Relaxed structures from a DFT study of these cases:
- the reaction Al* + F* + C2H6(g) → Al(C2H5)* + HF(g) at a top Al atom (originally bonded to 3 F and 3 O) on fluorinated α-Al2O3(0001), with 10.2 F per nm²
- the reaction Al(C2H5)* + 2 F* → Al vacancy + AlF2(C2H5)(g) at a top Al atom (originally bonded to 3 F and 3 O) on fluorinated α-Al2O3(0001), with 10.2 F per nm²
- the reaction Al* + 3 F* → Al vacancy + AlF3(g) at a top Al atom (originally bonded to 3 F and 3 O) on fluorinated α-Al2O3(0001), with 10.2 F per nm²
- the reaction Al* + 3 F* + C2H6(g) → Al vacancy + AlF2(C2H5)(g) + HF(g) at a top Al atom (originally bonded to 3 F and 3 O) on fluorinated α-Al2O3(0001), with 10.2 F per nm²
- gaseous AlF2(C2H5)
- the reaction Al* + F* + Zn(C2H5)2(g) → Al(C2H5)* + ZnF(C2H5)(g) at a top Al atom (originally bonded to 3 F and 3 O) on fluorinated α-Al2O3(0001), with 10.2 F per nm²
- the reaction Al* + 3 F* + Zn(C2H5)2(g) → Al vacancy + AlF2(C2H5)(g) + ZnF(C2H5)(g) at a top Al atom (originally bonded to 3 F and 3 O) on fluorinated α-Al2O3(0001), with 10.2 F per nm²
- a top Al atom (originally bonded to 3 F and 3 O) carrying 1 C2H5 (the surface has 1 F fewer) on fluorinated α-Al2O3(0001), with 10.2 F per nm²

They can include metastable forms and reference structures, such as a clean host or a free molecule. Learned potentials proposed many of the starting structures, and made any amorphous part.

A slab (Al56C2F27H5O70), relaxed in r2SCAN+rVV10 with the first 42 atoms held:
160
Lattice="12.5758 0 0 -6.2879 10.891 0 0 0 30" pbc="T T F"
F 8.126 1.446 6.001
F 3.639 3.002 6.001
F -0.848 4.56 6
F 7.23 6.113 6.001
F 2.74 7.672 6
F -1.755 9.225 6
F 6.331 10.783 6
Al 0.031 0.167 7.603
Al 8.114 1.724 7.604
Al 3.624 3.28 7.603
Al -0.867 4.836 7.604
Al 7.217 6.391 7.604
Al 2.726 7.947 7.604
Al -1.766 9.503 7.603
F 8.436 0.029 8.319
F 3.944 1.584 8.319
F -0.547 3.14 8.318
F 7.538 4.697 8.318
F 3.046 6.253 8.318
F -1.445 7.808 8.318
F 6.639 9.364 8.318
O 11.106 0.622 8.385
O 1.325 1.072 8.357
O 6.614 2.178 8.385
O 9.409 2.628 8.357
O 2.123 3.734 8.385
O 4.918 4.184 8.357
O -2.368 5.29 8.385
O 0.427 5.74 8.357
O 5.716 6.846 8.385
O -4.065 7.295 8.357
O 1.225 8.402 8.385
O 4.02 8.852 8.357
O -3.267 9.957 8.384
O -0.472 10.407 8.357
Al 5.508 1.033 9.221
Al 1.017 2.589 9.221
Al 9.102 4.145 9.221
Al 4.61 5.701 9.221
Al 0.118 7.257 9.221
Al -4.372 8.813 9.221
Al 3.712 10.369 9.221
Al 2.671 0.477 9.54
Al 10.75 2.031 9.539
Al 6.248 3.582 9.545
Al -2.726 6.693 9.537
Al 5.357 8.246 9.538
Al 0.869 9.806 9.538
Al 1.765 5.132 9.551
O 4.301 0.105 10.467
O 6.819 0.518 10.489
O 9.614 0.904 10.473
O -0.206 1.671 10.467
O 2.323 2.082 10.489
O 5.124 2.451 10.474
O 7.877 3.229 10.458
O 10.41 3.646 10.49
O 0.622 4.009 10.483
O 3.385 4.778 10.465
O 5.917 5.197 10.473
O 8.714 5.572 10.472
O -1.11 6.334 10.47
O 1.42 6.751 10.486
O 4.218 7.125 10.465
O 6.988 7.892 10.459
O -3.063 8.304 10.482
O -0.265 8.682 10.471
O 2.497 9.442 10.466
O 5.019 9.866 10.488
O -4.751 10.241 10.464
Al 0.03 0.018 11.28
Al 8.084 1.575 11.288
Al 3.608 3.121 11.33
Al -0.89 4.685 11.315
Al 7.186 6.232 11.29
Al 2.711 7.777 11.298
Al -1.777 9.345 11.281
Al 5.385 1.043 11.845
Al 0.897 2.606 11.841
Al 8.942 4.177 11.809
Al 4.459 5.688 11.826
Al -0.002 7.238 11.816
Al -4.487 8.801 11.808
Al 3.593 10.355 11.798
O 11.183 0.513 12.633
O 3.871 1.67 12.646
O 6.698 2.039 12.649
O 9.176 2.524 12.6
O 4.7 4.055 12.62
O 0.192 5.595 12.633
O 5.763 6.742 12.605
O 8.305 7.151 12.632
O -1.506 7.914 12.647
O 1.284 8.292 12.624
O 3.799 8.707 12.642
O 6.577 9.475 12.618
O -3.188 9.846 12.606
O 8.392 0.138 12.654
O 1.079 0.956 12.656
O -0.64 3.215 12.697
O 2.19 3.602 12.657
O 7.442 4.808 12.659
O -2.325 5.14 12.688
O 2.953 6.354 12.663
O -0.67 10.278 12.695
Al 10.718 2.097 13.441
Al 2.705 0.547 13.533
Al 5.44 8.333 13.543
Al 0.962 9.882 13.529
Al 6.271 3.66 13.643
Al -2.65 6.795 13.587
Al 1.809 5.188 13.662
Al 8.047 1.598 13.902
Al -0.947 4.652 13.944
Al 7.073 6.251 13.869
Al 2.596 7.761 13.893
Al -1.87 9.32 13.872
Al 6.224 10.848 13.881
Al 3.532 3.101 13.954
F 7.005 0.388 14.706
F 5.102 2.729 14.715
F 0.584 4.262 14.749
O 1.472 6.68 14.749
O 6.791 7.783 14.713
O -3.005 8.231 14.718
O 5.071 9.721 14.679
F -2.232 10.801 14.712
O 9.648 1.144 14.789
O 2.496 1.916 14.763
O 7.69 3.104 14.752
O 3.199 4.651 14.775
O 6 5.143 14.754
F 8.663 5.727 14.783
O -1.33 6.19 14.779
F 4.156 7.242 14.806
F -0.327 8.825 14.809
O 2.273 9.302 14.774
O 10.496 3.462 14.875
O -4.813 10.506 14.868
O -0.363 1.41 15.047
Al 3.577 10.301 15.311
Al 8.901 4.085 15.486
Al 4.487 5.541 15.527
Al -0.031 7.101 15.522
Al -4.527 8.777 15.451
Al 1.309 1.23 15.781
Al 10.84 1.863 16.156
F 10.328 0.082 16.838
F 8.791 4.369 17.089
F 4.451 5.821 17.136
F -0.049 7.386 17.129
F -4.531 8.875 17.09
F 1.266 1.333 17.407
H 0.251 3.947 17.402
H -1.293 4.813 17.378
C -1.484 2.69 17.878
C -0.729 4.025 17.881
H -0.923 1.941 18.449
H 10.135 2.801 18.394
H -0.552 4.376 18.899

A slab (Al56C2F27H5O70), relaxed in r2SCAN+rVV10 with the first 42 atoms held:
160
Lattice="12.5758 0 0 -6.2879 10.891 0 0 0 30" pbc="T T F"
F 8.126 1.446 6.001
F 3.639 3.002 6.001
F -0.848 4.56 6
F 7.23 6.113 6.001
F 2.74 7.672 6
F -1.755 9.225 6
F 6.331 10.783 6
Al 0.031 0.167 7.603
Al 8.114 1.724 7.604
Al 3.624 3.28 7.603
Al -0.867 4.836 7.604
Al 7.217 6.391 7.604
Al 2.726 7.947 7.604
Al -1.766 9.503 7.603
F 8.436 0.029 8.319
F 3.944 1.584 8.319
F -0.547 3.14 8.318
F 7.538 4.697 8.318
F 3.046 6.253 8.318
F -1.445 7.808 8.318
F 6.639 9.364 8.318
O 11.106 0.622 8.385
O 1.325 1.072 8.357
O 6.614 2.178 8.385
O 9.409 2.628 8.357
O 2.123 3.734 8.385
O 4.918 4.184 8.357
O -2.368 5.29 8.385
O 0.427 5.74 8.357
O 5.716 6.846 8.385
O -4.065 7.295 8.357
O 1.225 8.402 8.385
O 4.02 8.852 8.357
O -3.267 9.957 8.384
O -0.472 10.407 8.357
Al 5.508 1.033 9.221
Al 1.017 2.589 9.221
Al 9.102 4.145 9.221
Al 4.61 5.701 9.221
Al 0.118 7.257 9.221
Al -4.372 8.813 9.221
Al 3.712 10.369 9.221
Al 2.671 0.477 9.54
Al 10.75 2.03 9.539
Al 6.248 3.582 9.545
Al -2.726 6.694 9.537
Al 5.357 8.247 9.538
Al 0.869 9.806 9.538
Al 1.765 5.132 9.551
O 4.301 0.105 10.468
O 6.819 0.518 10.49
O 9.615 0.905 10.474
O -0.206 1.671 10.468
O 2.323 2.082 10.491
O 5.125 2.451 10.475
O 7.877 3.229 10.458
O 10.41 3.645 10.49
O 0.622 4.009 10.484
O 3.384 4.777 10.466
O 5.916 5.196 10.473
O 8.714 5.571 10.471
O -1.109 6.334 10.47
O 1.419 6.75 10.487
O 4.218 7.125 10.465
O 6.987 7.893 10.459
O -3.062 8.304 10.482
O -0.265 8.682 10.471
O 2.497 9.443 10.466
O 5.019 9.867 10.49
O -4.751 10.241 10.465
Al 0.031 0.019 11.281
Al 8.084 1.575 11.289
Al 3.608 3.121 11.331
Al -0.89 4.685 11.314
Al 7.186 6.232 11.288
Al 2.711 7.777 11.297
Al -1.777 9.345 11.281
Al 5.385 1.043 11.845
Al 0.897 2.606 11.842
Al 8.942 4.177 11.808
Al 4.459 5.687 11.825
Al -0.001 7.237 11.816
Al -4.487 8.802 11.808
Al 3.594 10.356 11.799
O 11.183 0.514 12.638
O 3.872 1.67 12.647
O 9.174 2.525 12.601
O 4.7 4.055 12.621
O 0.192 5.594 12.634
O 5.763 6.742 12.604
O 8.305 7.151 12.629
O -1.505 7.913 12.648
O 1.283 8.293 12.623
O 3.798 8.707 12.642
O 6.577 9.476 12.617
O -3.187 9.846 12.606
O 8.392 0.138 12.655
O 1.078 0.957 12.658
O 6.698 2.039 12.651
O -0.639 3.214 12.699
O 2.189 3.602 12.66
O 7.442 4.808 12.658
O -2.323 5.14 12.685
O 2.952 6.354 12.663
O -0.67 10.278 12.696
Al 10.715 2.099 13.443
Al 2.705 0.547 13.533
Al 5.441 8.333 13.541
Al 0.962 9.883 13.527
Al 6.272 3.66 13.643
Al -2.65 6.794 13.586
Al 1.809 5.188 13.665
Al 8.047 1.598 13.904
Al -0.946 4.652 13.942
Al 7.073 6.251 13.866
Al 2.596 7.761 13.891
Al -1.87 9.319 13.872
Al 6.224 10.848 13.885
Al 3.532 3.1 13.957
F 7.005 0.387 14.707
F 5.102 2.73 14.717
O 1.472 6.681 14.748
O 6.792 7.782 14.711
O -3.005 8.23 14.717
O 5.073 9.717 14.678
F -2.231 10.8 14.713
O 9.648 1.142 14.793
O 2.496 1.915 14.764
O 7.692 3.104 14.755
F 0.58 4.266 14.76
O 3.2 4.652 14.777
O 6.001 5.143 14.753
F 8.665 5.728 14.771
O -1.331 6.188 14.778
F 4.156 7.242 14.802
F -0.329 8.825 14.812
O 2.272 9.302 14.773
O 10.496 3.462 14.87
O -4.81 10.503 14.866
O -0.36 1.404 15.069
Al 3.579 10.297 15.308
Al 8.904 4.09 15.484
Al 4.489 5.544 15.526
Al -0.033 7.102 15.518
Al -4.526 8.774 15.451
Al 1.317 1.22 15.787
Al 10.831 1.856 16.165
F 10.341 0.068 16.835
F 8.783 4.413 17.078
F 4.457 5.839 17.132
F -0.053 7.359 17.13
F -4.532 8.872 17.089
F 1.308 1.302 17.415
H -1.563 3.791 17.794
C 11.008 2.703 17.894
H -0.552 2.429 18.206
H 8.993 2.531 18.738
C 10.022 2.275 18.991
H 10.071 1.201 19.175
H 10.256 2.776 19.932
